Relaxed structures: BiRe on amorphous ZrO2

The learned potential PET-MAD made the oxide and the electrode by melting and quenching. DFT then relaxed the atoms toward forces of 0.1 eV/Å.

A periodic stack of oxide and electrode (Bi24O84Re24Zr42), relaxed in r2SCAN:
174
Lattice="10.5 0 0 0 10.5 0 0 0 27.3502" pbc="T T T"
Zr 3.543 2.445 0.094
Zr 1.244 5.871 0.308
Zr 9.57 9.281 0.62
O 8.239 7.54 0.743
Zr 10.181 2.29 0.827
Zr 6.931 0.988 0.981
O 0.639 4.139 1.096
O 0.409 0.325 1.212
O 3.681 0.409 1.215
O 5.397 2.651 1.191
O 0.388 7.645 1.162
O 5.211 8.057 1.237
O 8.149 2.74 1.385
O 7.862 9.791 1.71
Zr 6.888 4.352 1.813
O 5.01 5.527 1.821
O 2.714 2.544 2.027
O 2.75 8.709 2.091
O 2.267 5.972 2.172
Zr 7.259 7.895 2.397
Zr 2.048 0.137 2.454
Zr 3.993 7.132 2.694
O 0.049 2.412 2.928
O 7.746 5.855 2.861
O 6.093 0.828 2.965
Zr 1.477 3.981 3.163
Zr 0.927 7.504 3.168
Zr 4.532 2.312 3.252
O 0.157 5.611 3.546
O 9.002 8.005 3.475
O 6.13 3.704 3.62
O 0.745 9.523 3.626
O 5.654 7.711 3.856
O 8.725 0.589 4.058
O 3.082 0.822 4.062
O 3.369 3.93 4.096
O 2.697 7.304 4.332
Zr 9.001 6.124 4.638
Zr 6.79 0.562 4.929
Zr 9.741 2.262 4.915
O 8.758 4.165 5.029
O 1.045 3.358 5.085
Zr 9.729 9.576 5.084
O 5.178 1.935 5.198
O 0.074 7.544 5.418
Zr 6.598 3.85 5.568
O 7.203 6.166 5.726
O 7.734 9.219 5.672
O 5.272 9.896 5.849
O 7.682 2.099 5.924
Zr 6.034 7.869 5.852
Zr 3.476 0.407 6.019
O 10.41 0.698 5.98
Zr 2.991 3.852 6.144
Zr 2.38 7.402 6.293
O 4.939 4.333 6.469
O 4.346 7.345 6.626
O 2.341 9.403 6.621
O 2.12 5.5 6.859
O 2.965 2.033 6.983
Bi 10.04 4.219 9.13
Bi 6.551 4.917 9.389
Bi 5.096 9.188 9.462
Bi 2.805 3.897 9.794
Bi 7.778 7.763 9.816
Bi 9.659 1.341 9.852
Bi 6.073 1.788 10.432
Bi 2.39 0.717 10.662
Bi 2.863 7.245 10.766
Re 8.428 3.608 11.347
Re 4.83 4.784 11.645
Re 0.731 3.053 11.772
Re 7.129 5.993 12.118
Bi 9.85 9.147 12.055
Bi 10.139 5.763 12.238
Re 4.513 9.358 12.18
Re 6.877 8.9 12.264
Re 8.08 1.263 12.353
Re 3.881 2.554 12.353
Re 2.415 4.891 12.6
Re 4.855 7.059 13.035
Re 0.195 0.966 13.139
Re 5.758 0.811 13.323
Re 6.459 3.517 13.368
Re 9.455 3.256 13.713
Re 1.907 2.777 14.235
Bi 2.597 10.441 14.163
Re 7.016 7.463 14.318
Re 4.106 4.51 14.426
Re 8.253 9.951 14.367
Re 8.199 5.264 14.489
Bi 2.417 6.958 14.495
Re 7.662 1.877 14.977
Re 4.498 2.166 15.055
Bi 9.731 7.698 15.245
Re 10.218 1.383 15.458
Re 5.021 6.676 15.616
Bi 5.628 9.741 15.681
Re 6.362 4.223 15.867
Bi 0.371 4.416 15.956
Bi 1.46 9.511 16.958
Bi 2.151 1.941 17.169
Bi 7.463 6.512 17.174
Bi 8.509 10.378 17.251
Bi 3.84 4.755 17.427
Bi 8.504 3.048 17.606
Bi 5.605 1.994 17.676
Bi 3.982 7.922 17.936
O 6.749 3.239 20.372
O 5.013 5.872 20.42
O 0.623 7.441 20.573
O 8.546 5.388 20.786
O 3.392 2.162 21.072
O 5.489 0.666 21.161
O 2.031 5.137 21.17
Zr 6.748 6.343 21.246
O 7.031 8.336 21.205
O 1.706 0.224 21.313
O 10.493 3.526 21.305
Zr 10.474 5.704 21.268
O 8.294 1.283 21.393
Zr 5.27 2.916 21.562
Zr 8.41 3.225 21.623
Zr 3.573 6.456 21.742
Zr 0.854 9.017 21.709
O 3.12 8.502 21.751
Zr 3.665 0.047 21.881
Zr 1.966 3.26 21.963
Zr 7.198 10.234 21.967
O 9.404 9.336 22.169
O 6.74 4.5 22.548
O 3.836 4.173 22.71
O 5.386 6.813 22.72
O 10.274 5.87 23.187
O 5.969 2.203 23.314
O 5.546 9.858 23.417
O 3.22 0.806 23.676
O 8.867 3.098 23.701
O 3.011 6.483 23.729
O 0.943 8.666 23.772
O 1.503 3.471 23.96
O 7.877 0.125 24.055
Zr 9.361 9.197 24.174
O 7.765 7.845 24.288
Zr 5.697 7.964 24.281
Zr 6.433 3.988 24.517
O 10.402 0.478 24.749
Zr 3.164 4.551 24.74
Zr 10.096 4.654 24.85
Zr 5.351 0.972 24.918
O 8.037 5.165 24.948
O 5.092 5.448 25.087
Zr 2.214 7.737 25.122
Zr 8.771 1.675 25.188
O 4 8.712 25.167
Zr 1.857 0.678 25.288
O 4.41 2.924 25.303
O 1.526 5.707 25.542
O 6.871 2.264 25.722
O 9.497 8.531 26.122
O 3.763 0.728 26.181
O 9.828 3.082 26.202
Zr 8.085 6.803 26.223
O 6.075 7.511 26.232
O 1.887 9.474 26.339
O 9.881 5.832 26.56
O 1.638 2.017 26.768
O 5.936 10.46 26.847
O 3.326 4.533 26.999
O 3.096 7.202 27.046
O 8.808 0.746 27.157
Zr 4.929 6.046 27.182
O 6.838 5.231 27.325
Zr 4.002 9.33 27.332

A periodic stack of oxide and electrode (Bi24O84Re24Zr42), relaxed in r2SCAN:
174
Lattice="10.5 0 0 0 10.5 0 0 0 27.5663" pbc="T T T"
Zr 6.81 5.839 0.029
Zr 6.957 1.309 0.34
Zr 1.805 3.28 0.34
O 5.698 10.085 0.277
Zr 9.2 3.641 0.536
O 2.747 1.451 0.561
O 0.409 4.969 0.881
O 2.807 6.761 1.167
O 10.494 7.567 1.316
Zr 8.915 9.103 1.339
O 0.1 2.39 1.377
O 8.451 5.452 1.525
O 7.596 3.05 1.571
Zr 1.891 8.755 1.659
O 3.187 3.685 1.817
O 5.71 5.375 1.814
O 5.58 1.507 1.976
O 0.242 9.993 1.977
O 8.268 0.483 2.194
O 3.305 10.091 2.401
Zr 3.664 1.677 2.469
Zr 3.688 5.588 2.567
O 7.872 8.093 2.625
Zr 10.356 6.006 2.731
Zr 10.236 1.177 3.035
Zr 7.209 4.657 3.057
O 1.725 1.775 3.48
O 2.129 8.116 3.548
O 1.584 5.275 3.562
O 4.505 7.128 3.635
Zr 6.906 1.163 3.735
O 5.851 9.854 3.669
O 6.091 3.226 3.855
O 9.136 4.92 3.947
O 8.769 2.216 4.045
Zr 4.004 9.154 4.174
O 10.163 7.335 4.309
O 4.081 1.285 4.483
O 3.938 4.608 4.489
Zr 7.069 8.374 4.463
O 6.921 6.134 4.616
O 8.078 10.123 4.788
O 0.155 0.311 4.969
Zr 2.048 1.224 5.372
Zr 1.886 4.509 5.465
Zr 1.356 7.722 5.48
Zr 5.063 3.018 5.649
Zr 4.88 6.256 5.602
O 2.651 9.713 5.566
O 0.535 2.934 5.71
Zr 8.969 6.018 5.736
O 5.33 8.251 5.695
O 6.774 1.872 5.8
O 2.888 6.448 6.04
Zr 8.954 2.536 6.071
O 0.465 5.796 6.189
O 8.256 7.912 6.19
O 3.026 2.851 6.279
Zr 9.375 9.79 6.32
O 5.452 4.654 6.647
O 8.528 4.342 6.707
O 0.419 8.695 6.875
O 9.153 0.983 7.302
Bi 4.08 8.427 8.973
Bi 6.413 5.776 9.436
Bi 6.96 9.081 9.537
Bi 6.243 2.527 9.751
Bi 3.469 4.389 10.31
Bi 8.976 1.613 10.926
Bi 9.769 5.26 11.033
Bi 9.866 8.752 10.999
Bi 4.128 0.558 11.142
Bi 2.656 7.23 11.463
Re 7.543 7.042 11.787
Bi 1.569 2.44 11.863
Re 7.232 4.239 11.866
Re 5.276 8.503 11.856
Re 5.185 5.814 12.183
Re 7.446 10.033 12.287
Re 4.949 3.108 12.424
Re 9.59 3.423 13.215
Re 7.307 1.889 13.384
Re 8.9 8.392 13.601
Re 8.495 5.735 13.778
Re 5.146 10.077 13.799
Re 3.306 4.653 13.907
Bi 2.086 9.835 13.945
Re 3.455 1.785 13.993
Re 6.298 7.331 14.054
Re 3.701 7.493 14.121
Re 6.132 4.523 14.336
Bi 9.801 0.678 14.445
Bi 0.832 6.165 14.564
Re 1.248 3.192 14.653
Re 7.366 9.85 14.984
Re 5.856 1.863 15.301
Re 4.631 5.815 15.748
Bi 8.512 3.514 15.826
Re 3.684 3.262 16.045
Re 3.921 0.316 16.134
Re 5.384 8.495 16.124
Re 1.568 1.249 16.208
Bi 8.149 7.358 16.295
Bi 2.581 8.161 16.927
Bi 1.379 4.391 17.238
Bi 10.296 9.798 17.453
Bi 6.511 0.264 17.606
Bi 5.878 3.882 17.62
Bi 4.963 6.989 18.439
Bi 3.409 1.674 18.498
Bi 0.349 1.835 18.859
O 8.042 8.891 20.429
O 4.5 9.546 20.362
O 0.571 5.245 20.551
O 1.378 8.275 20.96
O 5.583 2.906 21.091
O 3.178 4.575 21.121
O 8.367 3.696 21.224
Zr 2.126 6.231 21.291
Zr 9.806 8.751 21.29
Zr 6.259 9.169 21.312
Zr 3.055 9.44 21.705
O 9.839 0.168 21.797
Zr 3.843 2.957 21.949
Zr 9.771 4.817 21.937
O 9.2 6.757 21.904
O 2.8 1.114 22.019
O 3.689 7.387 22.072
O 6.958 0.21 22.421
O 6.498 7.492 22.439
Zr 6.852 3.48 22.506
O 4.703 9.554 22.945
O 1.481 6.143 23.238
O 5.376 4.828 23.263
O 9.431 8.739 23.434
O 1.607 9.676 23.414
Zr 8.841 0.331 23.503
O 5.227 2.318 23.632
O 0.124 3.852 23.592
O 8.175 4.878 23.64
Zr 4.841 6.858 23.67
Zr 8.197 6.978 23.726
Zr 1.749 1.153 23.844
O 7.911 2.247 23.839
O 2.777 3.226 23.793
Zr 5.642 0.353 24.138
O 10.318 1.329 24.485
Zr 1.01 7.993 24.523
Zr 1.685 4.645 24.786
O 3.061 7.896 24.832
O 9.879 6.569 24.867
O 7.389 10.05 24.869
Zr 9.136 3.398 25.006
O 6.581 7.224 24.964
O 3.901 5.605 25.123
O 3.106 0.869 25.188
Zr 4.727 3.617 25.261
O 4.966 9.515 25.533
O 0.419 3.565 26.201
O 1.562 6.168 26.213
O 5.468 1.717 26.334
O 0.324 8.462 26.291
O 3.001 3.682 26.378
O 6.066 4.448 26.431
Zr 6.695 8.884 26.456
O 8.698 4.998 26.56
O 8.402 2.362 26.71
Zr 3.412 7.124 26.667
Zr 3.955 0.209 26.926
Zr 10.129 6.592 26.95
O 5.381 7.235 27.27
O 8.162 7.547 27.355
O 2.884 9.011 27.431
O 8.122 10.149 27.369

A periodic stack of oxide and electrode (Bi24O84Re24Zr42), relaxed in r2SCAN:
174
Lattice="10.5 0 0 0 10.5 0 0 0 27.5635" pbc="T T T"
Zr 4.479 0.627 0.03
O 2.859 2.231 0.105
O 5.542 5.442 0.22
Zr 7.515 9.564 0.193
O 9.374 3.35 0.3
Zr 3.849 4.16 0.265
Zr 7.514 2.259 0.353
O 1.582 8.254 0.487
O 5.394 2.547 0.558
O 0.763 0.845 0.858
O 9.543 8.93 0.865
O 2.734 5.676 1.014
O 8.585 0.694 1.085
O 7.856 6.069 1.22
O 6.057 0.273 1.33
O 3.205 10.395 1.309
O 0.087 5.933 1.633
O 1.146 3.409 1.703
Zr 5.871 6.858 1.651
O 4.484 8.272 1.908
O 7.187 8.467 2.066
Zr 2.377 1.714 2.23
O 7.5 3.141 2.208
Zr 2.357 8.739 2.296
O 3.771 3.632 2.362
Zr 9.584 3.891 2.367
Zr 9.947 0.118 2.514
Zr 9.103 7.273 2.451
Zr 5.677 2.55 3.015
Zr 2.147 4.939 2.988
Zr 5.353 9.839 3.135
O 1.54 0.067 3.17
O 4.177 1.116 3.226
O 0.16 8.579 3.154
O 9.972 2.072 3.27
O 2.333 6.963 3.337
O 8.693 5.37 3.421
O 5.813 6.232 3.487
O 6.579 0.922 3.88
O 0.4 4.459 4.071
O 3.57 9.168 4.135
O 8.981 10.233 4.221
O 2.183 2.388 4.259
O 8.649 7.505 4.545
O 5.593 3.455 4.74
O 2.957 5.079 4.885
O 6.227 9.062 4.885
Zr 2.54 0.245 5.13
Zr 6.316 7.028 5.197
Zr 0.328 2.613 5.328
Zr 9.419 5.595 5.27
Zr 2.696 7.202 5.309
Zr 10.219 8.897 5.389
Zr 7.508 0.037 5.564
O 0.547 0.628 5.675
O 0.468 6.848 5.687
O 9.092 3.624 5.861
Zr 3.493 3.336 5.991
O 4.535 7.079 6.025
O 1.801 8.952 5.974
O 7.43 5.623 6.131
O 3.739 1.323 6.201
Zr 6.807 3.558 6.382
O 8.751 9.327 6.631
O 7.219 1.648 6.653
O 1.618 3.32 6.683
O 5.027 3.857 7.205
Bi 1.125 6.299 9.056
Bi 5.516 7.1 9.104
Bi 8.108 4.471 9.244
Bi 2.271 10.048 9.687
Bi 9.12 9.415 9.806
Bi 0.327 2.708 9.944
Bi 5.71 10.161 9.893
Bi 4.589 3.389 10.051
Re 3.54 6.041 10.819
Re 9.386 6.589 10.83
Re 6.436 5.386 11.253
Re 7.069 7.986 11.45
Re 1.268 8.083 11.42
Re 1.283 4.904 11.521
Re 4.068 8.52 11.528
Re 0.362 0.312 11.917
Re 8.951 4.313 11.93
Bi 8.091 1.617 12.018
Re 2.304 2.321 12.042
Re 9.446 8.582 12.524
Re 3.886 4.401 12.629
Re 2.715 10.267 12.723
Re 5.206 6.756 12.945
Re 0.15 2.893 13.088
Re 10.466 6.202 13.23
Re 7.903 6.34 13.216
Re 2.56 6.809 13.193
Bi 5.963 9.673 13.469
Re 1.118 8.835 13.942
Bi 6.364 3.964 14.034
Re 1.84 4.366 14.288
Bi 3.641 1.972 14.444
Bi 9.695 0.733 14.63
Re 3.928 5.602 15.139
Bi 9.611 4.615 15.444
Re 1.504 6.667 15.608
Bi 6.235 7.261 15.558
Bi 9.444 8.09 15.575
Bi 3.249 9.388 15.907
Bi 2.079 4.214 17.226
Re 3.437 6.901 17.241
Bi 5.656 0.238 17.413
Bi 1.156 0.388 17.521
Bi 5.162 4.563 17.561
Bi 1.007 7.755 18.413
Bi 5.768 7.827 18.765
Re 3.424 9.125 18.939
Bi 3.552 1.605 18.993
O 1.612 6.301 20.56
O 4.127 4.681 20.925
O 2.55 9.665 20.864
O 6.995 3.755 21.138
O 4.937 1.36 21.181
O 6.792 9.508 21.206
O 10.07 8.409 21.252
Zr 4.766 9.825 21.306
Zr 3.407 6.444 21.453
O 0.8 1.546 21.75
Zr 5.137 3.224 21.803
O 9.786 4.692 21.806
Zr 0.848 10.009 21.816
Zr 0.375 6.498 22.079
O 4.788 7.823 22.095
O 7.194 6.598 22.172
Zr 8.193 8.611 22.189
Zr 7.878 4.716 22.524
Zr 0.34 3.144 22.797
O 1.954 7.551 22.889
O 1.461 4.897 23.054
O 9.233 10.22 23.087
O 4.047 5.703 23.434
O 9.44 7.144 23.44
O 4.169 10.274 23.395
O 3.981 2.726 23.534
O 6.212 4.043 23.522
O 1.55 10.084 23.638
O 9.113 2.793 23.722
Zr 5.708 6.829 23.727
O 6.73 1.16 23.959
O 7.12 8.66 24.051
Zr 2.824 1.059 24.336
O 1.554 2.704 24.481
Zr 8.695 0.911 24.607
Zr 2.728 4.603 24.654
Zr 2.46 8.317 24.727
O 4.544 8.105 24.815
Zr 5.657 9.935 24.813
O 7.329 6.066 24.872
Zr 5.781 2.772 25.003
Zr 8.911 7.653 25.304
O 4.522 1.177 25.566
O 2.434 6.455 25.593
O 0.523 8.114 25.715
O 4.316 4.008 25.825
O 8.969 9.637 25.95
O 10.355 1.231 25.976
O 2.412 10.134 25.963
O 7.19 3.575 26.266
O 7.215 0.894 26.362
O 9.596 6.058 26.474
O 1.634 4.357 26.591
O 7.419 7.687 26.84
O 5.495 9.534 26.773
Zr 7.574 5.518 26.882
Zr 0.379 9.819 26.931
Zr 0.72 2.633 27.219
Zr 1.059 6.372 27.31

A periodic stack of oxide and electrode (Bi24O84Re24Zr42), relaxed in r2SCAN:
174
Lattice="10.5 0 0 0 10.5 0 0 0 27.3781" pbc="T T T"
O 6.811 4.095 0.049
Zr 8.02 8.947 0.016
Zr 4.349 9.802 0.048
O 8.849 0.31 0.132
Zr 8.435 5.577 0.145
O 9.365 3.389 0.185
Zr 7.546 2.1 0.286
Zr 4.921 6.18 0.409
O 2.928 6.377 0.617
O 0.651 1.609 0.962
O 9.094 7.512 1.075
O 1.315 4.083 1.237
O 4.684 8.179 1.268
O 0.721 9.377 1.318
O 3.38 0.348 1.416
O 6.004 1.665 1.655
O 4.216 4.459 1.671
O 6.99 9.332 1.88
O 6.34 6.319 2.045
O 0.986 6.838 1.982
O 8.804 4.907 2.093
O 8.409 2.049 2.229
Zr 10.078 3.222 2.207
Zr 1.683 0.505 2.44
Zr 2.353 5.348 2.382
Zr 4.711 2.744 2.755
Zr 5.744 8.024 2.977
Zr 10.296 8.172 2.983
Zr 7.425 0.474 3.129
O 9.23 9.957 3.311
O 2.957 1.957 3.462
Zr 7.53 5.403 3.543
O 0.374 1.817 3.561
O 0.581 4.42 3.667
O 3.8 7.23 3.652
O 6.007 3.995 3.812
O 1.275 9.605 3.949
O 8.792 7.046 3.997
O 3.231 4.45 4.223
O 5.777 1.453 4.275
O 6.567 9.383 4.374
O 6.28 6.714 4.714
O 0.847 7.123 4.678
Zr 1.617 2.999 4.873
O 8.28 1.325 4.986
O 8.443 4.267 4.97
Zr 2.656 8.112 5.05
Zr 10.083 0.381 5.091
Zr 4.607 5.541 5.291
Zr 10.192 5.557 5.441
Zr 6.801 2.855 5.51
O 3.76 9.684 5.622
Zr 7.965 7.991 5.879
Zr 5.587 10.34 5.945
O 0.988 1.473 6.006
O 9.462 9.259 6.02
O 0.952 4.335 6.25
O 3.417 6.756 6.274
O 5.606 4.267 6.386
O 8.951 6.504 6.689
O 6.098 1.541 6.884
O 6.566 8.939 6.939
Bi 4.962 2.538 9.038
Bi 1.744 2.387 9.284
Bi 8.55 2.596 9.609
Bi 5.787 9.089 9.827
Bi 9.648 10.245 9.79
Bi 2.324 9.006 10.091
Bi 3.127 5.159 10.429
Bi 6.395 5.239 10.461
Re 3.91 0.725 10.964
Re 6.473 1.312 11.15
Bi 8.763 7.203 11.445
Re 1.28 0.834 11.57
Re 7.768 9.743 11.883
Re 2.685 2.894 12.082
Re 9.203 1.439 12.202
Bi 10.05 4.333 12.171
Re 5.94 7.411 12.241
Re 7.136 3.281 12.529
Re 5.245 9.875 12.661
Re 4.901 4.967 12.912
Bi 1.137 8.88 12.932
Re 4.936 2.221 13.126
Re 3.727 7.99 13.408
Re 3.019 0.58 13.612
Bi 2.169 5.618 13.576
Re 0.71 2.124 13.733
Re 7.597 5.605 13.716
Re 7.119 0.776 13.953
Re 7.251 8.512 14.114
Re 8.756 3.07 14.473
Re 3.167 3.237 14.629
Re 5.441 6.711 14.783
Re 5.955 3.944 15.035
Bi 9.583 0.132 15.078
Bi 9.573 7.196 15.104
Re 5.026 9.456 15.154
Re 5.173 1.537 15.637
Bi 0.639 3.766 16.143
Bi 2.885 7.889 16.127
Bi 2.439 0.835 16.339
Re 7.682 1.908 16.328
Bi 8.124 4.887 16.684
Bi 3.817 4.972 16.796
Bi 6.782 7.866 16.966
Bi 5.603 10.441 18.022
Bi 5.821 3.06 18.102
Bi 8.857 10.237 18.263
Bi 9.614 2.614 18.575
O 6.152 7.211 20.617
O 1.27 10.076 20.685
O 1.523 3.111 20.829
O 8.508 5.827 20.943
O 7.757 2.256 20.973
O 3.796 1.322 21.103
O 1.104 6.668 21.061
O 3.717 8.264 21.338
O 6.579 9.888 21.307
Zr 8.297 0.366 21.366
O 5.658 4.404 21.43
Zr 7.704 4.089 21.638
Zr 1.602 1.304 21.68
Zr 7.824 7.44 21.716
Zr 1.673 8.498 21.726
Zr 1.07 4.833 21.767
Zr 4.796 6.482 21.786
O 9.189 9.034 21.978
Zr 4.68 10.15 22.001
Zr 4.271 3.045 22.154
O 3.205 4.957 22.152
O 10.142 1.292 22.33
O 9.673 4.185 22.672
O 2.794 10.036 22.984
O 6.447 6.584 23.08
O 5.104 1.366 23.325
O 2.509 2.395 23.252
O 7.918 0.45 23.464
O 7.384 3.418 23.526
O 1.211 5.369 23.732
O 3.986 7.077 23.72
O 8.977 7.109 23.669
O 0.959 8.563 23.694
O 5.407 9.238 23.803
Zr 9.173 2.157 23.973
O 4.556 3.828 24.075
Zr 9.5 9.168 24.118
Zr 3.079 5.398 24.53
Zr 9.781 5.464 24.494
Zr 2.988 8.761 24.723
Zr 6.266 0.414 24.874
Zr 6.077 7.489 24.944
O 10.079 0.47 24.971
Zr 3.44 2.069 25.058
O 10.274 3.408 25.09
O 7.584 8.998 25.214
Zr 6.34 3.875 25.281
O 3.994 0.091 25.488
O 7.997 5.202 25.456
O 7.715 2.014 25.584
O 2.176 6.934 25.581
O 5.104 5.598 25.776
O 2.638 3.901 25.905
O 5.299 2.23 25.977
O 1.73 1.509 26.076
O 4.554 8.121 26.109
O 10.019 8.668 26.244
O 10.341 5.822 26.551
O 2.125 9.248 26.596
Zr 0.9 3.244 26.774
Zr 0.374 0.051 26.857
O 6.917 7.103 26.939
O 6.251 10.362 26.909
Zr 1.102 7.439 27.311

A periodic stack of oxide and electrode (Bi24O84Re24Zr42), relaxed in r2SCAN:
174
Lattice="10.5 0 0 0 10.5 0 0 0 27.2454" pbc="T T T"
Zr 1.97 2.065 0.036
Zr 1.92 7.733 0.186
O 0.376 8.874 0.327
Zr 9.628 10.426 0.328
O 3.287 3.629 0.573
Zr 7.393 2.51 0.678
Zr 9.791 5.154 0.662
O 3.312 0.765 0.924
O 3.669 6.131 1.03
O 5.795 9.255 0.955
O 0.946 6.158 1.137
O 0.77 3.51 1.23
O 6.298 6.674 1.213
O 0.716 0.959 1.502
O 3.037 8.706 1.556
O 5.87 3.999 1.681
O 6.082 1.412 1.85
O 8.619 3.864 1.779
O 8.535 9.067 1.795
O 8.59 1.106 1.893
Zr 2.325 4.843 1.997
O 9.025 6.365 2.182
Zr 4.66 7.591 2.165
Zr 6.983 10.159 2.567
Zr 2.32 10.475 2.564
Zr 7.255 5.455 2.7
Zr 10.165 2.229 2.876
Zr 5.311 2.719 3.28
O 0.711 8.93 3.336
O 3.433 3.851 3.401
Zr 9.383 7.993 3.397
O 2.789 6.445 3.461
O 3.797 1.303 3.611
O 5.44 6.243 3.586
O 5.601 8.856 3.587
O 0.392 3.96 3.759
O 1.299 1.33 3.964
O 7.009 3.816 4.021
O 3.146 9.424 4.077
O 6.234 0.932 4.292
O 7.833 6.743 4.306
O 8.099 9.34 4.34
O 9.277 1.373 4.583
O 0.188 6.74 4.907
Zr 1.888 7.992 4.877
Zr 4.011 5.51 4.99
Zr 4.536 10.436 5.111
Zr 2.715 2.646 5.15
Zr 6.273 7.65 5.191
O 4.79 3.458 5.348
Zr 0.198 4.783 5.538
O 3.859 7.462 5.637
Zr 7.708 0.469 5.815
O 2.316 4.721 5.782
Zr 0.349 0.693 5.861
Zr 6.932 3.998 6.038
O 5.89 5.84 6.122
O 1.252 9.416 6.09
O 3.369 1.08 6.202
O 8.85 4.505 6.184
O 6.112 9.512 6.193
O 0.941 2.595 6.256
O 7.037 2.131 6.672
O 9.282 0.132 6.947
Bi 3.528 3.693 8.837
Bi 0.52 5.52 8.846
Bi 8.766 7.737 9.001
Bi 9.088 2.765 9.249
Bi 6.364 5.416 9.475
Bi 0.076 10.404 9.563
Bi 3.033 7.807 9.701
Bi 5.925 1.964 10.046
Bi 6.169 9.289 10.45
Re 2.431 5.365 10.923
Bi 1.903 2.443 11.18
Re 0.37 7.31 11.186
Re 10.17 4.478 11.35
Re 8.938 9.212 11.431
Re 8.232 6.4 11.524
Re 7.64 3.741 11.607
Re 4.644 4.1 11.551
Re 4.94 6.627 11.685
Re 9.199 1.649 11.86
Re 2.57 7.577 12.534
Re 6.921 7.949 12.932
Bi 0.89 9.928 12.854
Re 0.886 5.647 13.221
Bi 4.459 9.715 13.188
Re 3.428 5.25 13.431
Re 0.124 3.006 13.507
Re 6.386 5.171 13.5
Re 9.725 7.641 13.552
Re 8.974 5.048 13.728
Re 7.902 2.59 13.818
Bi 7.804 10.386 13.756
Bi 4.975 2.492 13.857
Re 4.774 7.167 14.329
Re 7.465 7.151 15.208
Re 1.767 4.426 15.36
Bi 1.61 1.631 15.532
Bi 2.171 7.47 15.476
Re 9.68 3.432 15.78
Re 7.463 4.737 15.81
Re 10.223 5.941 15.806
Bi 4.563 4.804 16.089
Bi 9.462 8.861 16.186
Bi 7.11 2.09 16.686
Bi 5.72 8.69 16.668
Bi 9.895 1.374 17.765
Bi 0.792 4.339 18.016
Bi 6.899 6.206 18.153
Bi 9.8 6.995 18.572
O 2.782 0.011 20.419
O 3.049 7.128 20.673
O 7.207 0.762 21.008
O 1.983 3.596 20.96
O 10.399 1.892 21.107
O 8.45 3.76 21.24
O 4.768 4.645 21.234
Zr 1.939 1.478 21.391
Zr 0 4.09 21.364
O 0.608 5.97 21.441
O 7.211 6.471 21.461
Zr 3.236 8.872 21.525
O 5.276 9.294 21.46
Zr 3.008 5.397 21.668
Zr 6.618 4.649 21.894
Zr 8.502 1.768 21.95
O 3.809 1.842 22.214
Zr 5.586 0.67 22.337
O 1.279 9.344 22.263
Zr 6.582 8.004 22.525
O 8.834 8.447 22.499
Zr 0.194 7.658 22.609
O 6.625 2.545 22.713
O 4.867 7.097 23.071
O 0.163 3.716 23.291
O 2.143 6.878 23.39
O 6.852 9.966 23.425
O 1.6 1.369 23.464
O 2.838 4.405 23.491
O 3.483 9.397 23.563
O 9.217 0.912 23.739
O 6.659 4.938 23.862
O 10.005 6.228 23.988
Zr 3.322 2.491 24.169
O 5.11 1.32 24.313
Zr 8.628 9.464 24.314
O 8.419 3.345 24.516
O 0.082 8.831 24.49
Zr 1.702 10.04 24.456
Zr 1.276 5.204 24.593
O 7.478 7.56 24.597
Zr 3.86 7.549 24.742
Zr 6.433 2.892 24.818
Zr 10.141 2.397 24.979
Zr 8.364 5.511 24.958
O 4.6 3.682 25.403
O 1.632 3.185 25.499
O 5.328 9.014 25.642
O 3.086 1.067 25.711
O 2.389 6.306 25.896
O 2.695 8.91 25.934
O 0.549 0.708 26.02
O 10.121 4.604 25.957
O 5.239 6.537 26.032
O 8.211 9.521 26.341
Zr 4.76 0.168 26.546
O 6.288 1.487 26.492
O 6.924 4.102 26.552
Zr 6.806 7.884 26.712
O 9.022 1.93 26.759
O 8.401 6.4 26.787
Zr 4.942 4.815 27.104
